Relaxed crystal structures

Ba2MnCd3Sb4 (P3m1), relaxed in r2SCAN+rVV10:
{"group": "P3m1", "cell": {"a": 4.752, "c": 16.167}, "sites": [["Ba", "1a", 0, 0, 0], ["Ba", "1a", 0, 0, 0.497], ["Mn", "1b", "1/3", "2/3", 0.3101], ["Cd", "1c", "2/3", "1/3", 0.1859], ["Sb", "1b", "1/3", "2/3", 0.1341], ["Sb", "1c", "2/3", "1/3", 0.3631], ["Cd", "1b", "1/3", "2/3", 0.8139], ["Cd", "1c", "2/3", "1/3", 0.6833], ["Sb", "1b", "1/3", "2/3", 0.6298], ["Sb", "1c", "2/3", "1/3", 0.8679]]}

Ba2Mg3MnSb4 (P3m1), relaxed in r2SCAN+rVV10:
{"group": "P3m1", "cell": {"a": 4.737, "c": 16.262}, "sites": [["Ba", "1a", 0, 0, 0], ["Ba", "1a", 0, 0, 0.4969], ["Mn", "1b", "1/3", "2/3", 0.31], ["Mg", "1c", "2/3", "1/3", 0.1889], ["Sb", "1b", "1/3", "2/3", 0.1363], ["Sb", "1c", "2/3", "1/3", 0.3626], ["Mg", "1b", "1/3", "2/3", 0.8103], ["Mg", "1c", "2/3", "1/3", 0.6868], ["Sb", "1b", "1/3", "2/3", 0.6324], ["Sb", "1c", "2/3", "1/3", 0.8652]]}

Ba3Mn2Cd4Sb6 (C2/m), relaxed in r2SCAN+rVV10:
{"group": "C2/m", "cell": {"a": 24.539, "b": 4.74, "c": 8.079, "beta": 89.77}, "sites": [["Ba", "2a", 0, 0, 0], ["Ba", "4i", 0.3324, 0, 0.0101], ["Cd", "4i", 0.1136, 0, 0.6261], ["Cd", "4i", 0.4428, 0, 0.6358], ["Mn", "4i", 0.7774, 0, 0.6158], ["Sb", "4i", 0.1157, 0, 0.2617], ["Sb", "4i", 0.4442, 0, 0.2674], ["Sb", "4i", 0.7727, 0, 0.2767]]}

Ba2MnCd3As4 (P21/m), relaxed in r2SCAN+rVV10:
{"group": "P2_1/m", "cell": {"a": 15.471, "b": 4.479, "c": 7.67, "beta": 90.01}, "sites": [["Ba", "2e", 0.878, 0.25, -0.0092], ["Ba", "2e", 0.3726, 0.25, 0.0003], ["Mn", "2e", 0.0404, 0.25, 0.6148], ["Cd", "2e", 0.2874, 0.75, 0.6348], ["Cd", "2e", 0.5416, 0.25, 0.6283], ["Cd", "2e", 0.7956, 0.75, 0.6241], ["As", "2e", 0.0336, 0.25, 0.2825], ["As", "2e", 0.2899, 0.75, 0.2675], ["As", "2e", 0.543, 0.25, 0.262], ["As", "2e", 0.8008, 0.75, 0.262]]}

Ba3Mn2Cd4Sb6 (P-3m1), relaxed in r2SCAN+rVV10:
{"group": "P-3m1", "cell": {"a": 4.74, "c": 24.222}, "sites": [["Ba", "1a", 0, 0, 0], ["Ba", "2c", 0, 0, 0.3363], ["Mn", "2d", "1/3", "2/3", 0.5392], ["Cd", "2d", "1/3", "2/3", 0.2116], ["Cd", "2d", "1/3", "2/3", 0.8753], ["Sb", "2d", "1/3", "2/3", 0.0885], ["Sb", "2d", "1/3", "2/3", 0.7522], ["Sb", "2d", "1/3", "2/3", 0.4269]]}

BaMn2Sb2 (P-3m1), relaxed in r2SCAN+rVV10:
{"group": "P-3m1", "cell": {"a": 4.624, "c": 8.047}, "sites": [["Ba", "1a", 0, 0, 0], ["Mn", "2d", "1/3", "2/3", 0.6147], ["Sb", "2d", "1/3", "2/3", 0.2776]]}

Ba3Mn2Cd4Sb6 (I4/mmm), relaxed in r2SCAN+rVV10:
{"group": "I4/mmm", "cell": {"a": 4.496, "c": 43.838}, "sites": [["Ba", "2a", 0, 0, 0], ["Ba", "4e", 0, 0, 0.3298], ["Mn", "4d", 0, 0.5, 0.25], ["Cd", "8g", 0, 0.5, 0.0852], ["Sb", "4e", 0, 0, 0.4576], ["Sb", "4e", 0, 0, 0.1282], ["Sb", "4e", 0, 0, 0.2139]]}
